Relaxed structures from a DFT study of one Cr atom on free-standing monolayer h-BN with a six-atom hole (one ring)

They can include metastable forms and reference structures, such as a clean host or a free molecule. Learned potentials proposed many of the starting structures, and made any amorphous part.

A slab (B33CrN33, net moment 4 μB), relaxed in r2SCAN+rVV10:
67
Lattice="14.9964 0 0 -7.4982 12.9873 0 0 0 14" pbc="T T F"
N 3.753 0.724 0.031
N 6.241 0.742 0.023
N 8.73 0.743 0.025
N 11.223 0.737 0.031
B 5.025 1.473 0.025
B 7.489 1.467 0.023
B 9.969 1.47 0.028
B 12.398 1.509 0.035
B 2.79 1.646 0.032
N -0.016 2.837 0.038
N 2.473 2.942 0.031
N 4.989 2.916 0.022
N 7.484 2.912 0.021
N 9.981 2.909 0.027
N 12.485 2.9 0.035
B -1.203 3.584 0.037
B 1.137 3.607 0.035
B 6.245 3.641 0.021
B 8.735 3.636 0.024
B 11.231 3.635 0.031
B 3.757 3.669 0.026
N -1.265 5.058 0.036
N 1.222 5.069 0.034
N 3.732 5.087 0.027
N 6.233 5.08 0.022
N 8.731 5.077 0.024
N 11.23 5.072 0.03
B -2.506 5.789 0.034
B -0.027 5.79 0.035
B 2.46 5.795 0.031
B 4.984 5.806 0.025
B 7.485 5.8 0.023
B 9.985 5.801 0.028
N -2.522 7.238 0.033
N -0.023 7.238 0.034
N 2.476 7.239 0.031
N 4.978 7.242 0.027
N 7.479 7.243 0.026
N 9.977 7.243 0.03
B -3.769 7.976 0.033
B -1.273 7.959 0.033
B 1.222 7.959 0.032
B 3.723 7.967 0.029
B 6.227 7.953 0.027
B 8.733 7.963 0.03
N -3.781 9.416 0.034
N -1.273 9.402 0.031
N 1.227 9.402 0.031
N 3.729 9.408 0.03
N 6.219 9.405 0.031
N 8.722 9.416 0.035
B 7.475 10.038 0.035
B -2.528 10.122 0.032
B -0.026 10.119 0.03
B 2.476 10.123 0.03
B -5.027 10.207 0.037
B 4.971 10.16 0.032
N -5.079 11.609 0.039
N -2.528 11.565 0.03
N -0.022 11.566 0.027
N 2.483 11.566 0.029
N 5.002 11.582 0.034
B -3.837 12.222 0.034
B -1.28 12.274 0.027
B 1.231 12.282 0.027
B 3.754 12.266 0.032
Cr 6.703 12.569 0.039

A slab (B33CrN33, net moment 4 μB), relaxed in r2SCAN+rVV10:
67
Lattice="14.9964 0 0 -7.4982 12.9873 0 0 0 14" pbc="T T F"
N 3.716 0.724 0.03
N 6.225 0.724 0.031
N 8.731 0.724 0.029
N 11.24 0.724 0.026
Cr -0.02 0.895 0.024
B 4.979 1.442 0.031
B 7.478 1.438 0.029
B 9.977 1.442 0.025
B 2.554 1.494 0.029
B 12.402 1.494 0.022
N -0.02 2.863 0.022
N 2.474 2.897 0.03
N 4.976 2.887 0.031
N 7.478 2.886 0.026
N 9.98 2.887 0.02
N 12.483 2.897 0.017
B -1.236 3.601 0.017
B 1.196 3.601 0.025
B 3.735 3.617 0.03
B 6.229 3.603 0.027
B 8.727 3.603 0.02
B 11.221 3.617 0.015
N 6.227 5.048 0.023
N 8.73 5.048 0.014
N -1.266 5.053 0.015
N 1.226 5.053 0.024
N 3.726 5.054 0.029
N 11.23 5.054 0.01
B -2.511 5.778 0.011
B -0.02 5.78 0.02
B 2.472 5.778 0.027
B 4.973 5.767 0.026
B 7.478 5.757 0.017
B 9.983 5.767 0.009
N -2.518 7.222 0.01
N -0.02 7.223 0.02
N 2.478 7.222 0.028
N 4.97 7.21 0.025
N 7.478 7.208 0.013
N 9.987 7.21 0.006
B -1.267 7.948 0.017
B 1.227 7.948 0.026
B 6.21 7.898 0.019
B 8.746 7.898 0.008
B -3.76 7.957 0.008
B 3.72 7.957 0.028
N -3.771 9.393 0.011
N -1.269 9.387 0.02
N 1.229 9.387 0.028
N 3.731 9.393 0.029
N 6.198 9.373 0.02
N 8.759 9.374 0.007
B 7.478 9.746 0.013
B -2.521 10.114 0.019
B -0.02 10.108 0.026
B 2.481 10.114 0.03
B -4.994 10.198 0.012
B 4.954 10.198 0.026
N -5.084 11.581 0.019
N -2.536 11.552 0.025
N -0.02 11.551 0.03
N 2.496 11.552 0.031
N 5.044 11.581 0.026
B -3.844 12.236 0.025
B 3.804 12.236 0.028
B -1.283 12.262 0.029
B 1.243 12.262 0.031

A slab (B33CrN33, net moment 2 μB), relaxed in r2SCAN+rVV10:
67
Lattice="14.9964 0 0 -7.4982 12.9873 0 0 0 14" pbc="T T F"
N 3.728 0.709 0.007
N 6.242 0.712 0.007
N 8.753 0.712 0.007
N 11.269 0.715 0.008
Cr 0.035 0.85 0.011
B 4.999 1.431 0.006
B 7.5 1.425 0.007
B 10.006 1.428 0.006
B 2.588 1.499 0.005
B 12.46 1.468 0.005
N -0.002 2.838 0.002
N 2.487 2.888 0.004
N 4.992 2.874 0.007
N 7.496 2.873 0.009
N 10 2.874 0.006
N 12.5 2.881 0.003
B -1.219 3.58 0.004
B 1.202 3.587 0.005
B 3.754 3.608 0.008
B 6.248 3.59 0.012
B 8.749 3.589 0.011
B 11.245 3.6 0.007
N -1.248 5.037 0.007
N 1.241 5.039 0.008
N 3.742 5.041 0.015
N 6.244 5.035 0.022
N 8.748 5.035 0.021
N 11.248 5.04 0.013
B 7.497 5.743 0.029
B -2.494 5.763 0.013
B -0.006 5.767 0.011
B 2.485 5.765 0.015
B 4.99 5.754 0.024
B 10.003 5.752 0.022
N -2.502 7.21 0.02
N -0.004 7.21 0.016
N 2.494 7.209 0.023
N 4.986 7.196 0.036
N 7.495 7.194 0.043
N 10.004 7.198 0.033
B -3.744 7.945 0.029
B -1.251 7.936 0.019
B 1.243 7.936 0.02
B 3.736 7.944 0.032
B 6.227 7.883 0.045
B 8.763 7.884 0.044
N -3.757 9.383 0.031
N -1.254 9.376 0.02
N 1.246 9.376 0.022
N 3.747 9.38 0.034
B -2.505 10.102 0.023
B -0.003 10.097 0.019
B 2.499 10.104 0.025
B -4.981 10.186 0.038
B 4.971 10.183 0.04
N -2.521 11.541 0.017
N -0.003 11.539 0.014
N 2.516 11.542 0.019
N -5.072 11.573 0.029
N 5.063 11.566 0.032
B -3.827 12.221 0.018
B -1.265 12.249 0.012
B 3.825 12.232 0.02
B 1.263 12.251 0.013
N 6.214 9.358 0.054
N 8.774 9.362 0.053
B 7.493 9.732 0.055

A slab (B33CrN33, net moment 2 μB), relaxed in r2SCAN+rVV10:
67
Lattice="14.9964 0 0 -7.4982 12.9873 0 0 0 14" pbc="T T F"
N 3.768 0.697 7.003
N 6.255 0.716 7.004
N 8.744 0.717 7.003
N 11.238 0.711 7
B 5.04 1.446 7.003
B 7.504 1.44 7.004
B 9.984 1.443 7.002
B 12.414 1.482 6.999
B 2.805 1.621 7.001
N -0.001 2.811 6.998
N 2.487 2.916 6.999
N 5.003 2.889 7.002
N 7.499 2.885 7.004
N 9.996 2.883 7.002
N 12.499 2.873 6.999
B -1.189 3.558 6.998
B 1.152 3.581 6.998
B 3.772 3.643 7
B 6.259 3.615 7.002
B 8.75 3.61 7.002
B 11.246 3.608 7
N -1.251 5.032 6.997
N 1.237 5.043 6.997
N 11.245 5.046 6.999
N 3.747 5.061 6.999
N 6.248 5.053 7.001
N 8.746 5.05 7.001
B -2.491 5.762 6.997
B -0.013 5.764 6.997
B 2.475 5.769 6.998
B 4.999 5.779 7
B 7.5 5.773 7.001
B 10 5.774 6.999
N -2.507 7.211 6.997
N -0.009 7.212 6.997
N 2.491 7.213 6.998
N 4.992 7.216 6.999
N 7.494 7.216 7
N 9.992 7.216 6.998
B -3.754 7.95 6.998
B -1.258 7.933 6.997
B 1.236 7.933 6.998
B 3.738 7.94 6.999
B 6.241 7.926 6.999
B 8.747 7.936 6.999
N -3.767 9.389 6.998
N -1.258 9.375 6.999
N 1.241 9.376 6.999
N 3.743 9.382 6.998
N 6.234 9.378 6.998
N 8.737 9.389 6.998
B 7.489 10.01 6.997
B -2.514 10.096 6.999
B -0.011 10.093 7
B 2.49 10.097 6.999
B 4.985 10.133 6.997
B -5.012 10.18 6.998
N -2.514 11.539 7.001
N -0.008 11.539 7.002
N 2.498 11.54 7
N -5.065 11.582 7
N 5.017 11.555 6.996
B -3.822 12.195 7.001
B -1.266 12.247 7.002
B 3.769 12.239 6.999
B 1.246 12.255 7.002
Cr 6.722 12.538 6.996

A slab (B33CrN33, net moment 2 μB), relaxed in r2SCAN+rVV10:
67
Lattice="14.9964 0 0 -7.4982 12.9873 0 0 0 14" pbc="T T F"
Cr 0.628 0.631 6.998
N 3.764 0.749 7
N 6.253 0.729 7.001
N 8.739 0.718 7.002
N 11.221 0.691 7.004
B 7.49 1.445 7.001
B 9.955 1.444 7.002
B 2.541 1.486 7
B 5.006 1.455 7.001
B 12.212 1.588 7.002
N 0.044 2.766 6.997
N 2.542 2.913 7
N 5.021 2.902 7.001
N 7.511 2.893 7
N 10.006 2.888 6.999
N 12.53 2.89 6.998
B -1.131 3.549 6.997
B 1.244 3.56 6.998
B 3.774 3.627 7
B 6.259 3.615 7
B 8.749 3.614 6.999
B 11.242 3.63 6.998
N -1.223 5.017 6.996
N 1.256 5.032 6.997
N 3.764 5.067 6.999
N 6.262 5.062 6.999
N 8.762 5.057 6.998
N 11.263 5.052 6.996
B -2.464 5.763 6.996
B 0.017 5.759 6.996
B 2.498 5.766 6.998
B 5.003 5.776 6.999
B 7.506 5.771 6.998
B 10.012 5.776 6.997
N -2.493 7.213 6.997
N 0 7.208 6.996
N 2.498 7.216 6.998
N 4.996 7.22 6.998
N 7.506 7.222 6.998
N 10.012 7.218 6.997
B -1.244 7.941 6.997
B 1.245 7.935 6.997
B 6.233 7.908 6.998
B 8.771 7.914 6.998
B -3.736 7.966 6.997
B 3.738 7.951 6.998
N -3.761 9.409 6.998
N -1.257 9.383 6.998
N 1.239 9.376 6.998
N 3.743 9.389 6.999
N 6.214 9.384 6.999
N 8.775 9.393 6.999
B 7.493 9.764 6.999
B -2.507 10.123 6.999
B -0.009 10.101 6.999
B 2.487 10.097 7
B -4.986 10.231 6.999
B 4.963 10.194 7
N -0.011 11.545 7
N 2.495 11.537 7.001
N -5.091 11.627 6.999
N -2.526 11.561 7
N 5.046 11.58 7.001
B 3.799 12.194 7.002
B -3.824 12.28 7
B -1.272 12.268 7
B 1.245 12.251 7.001
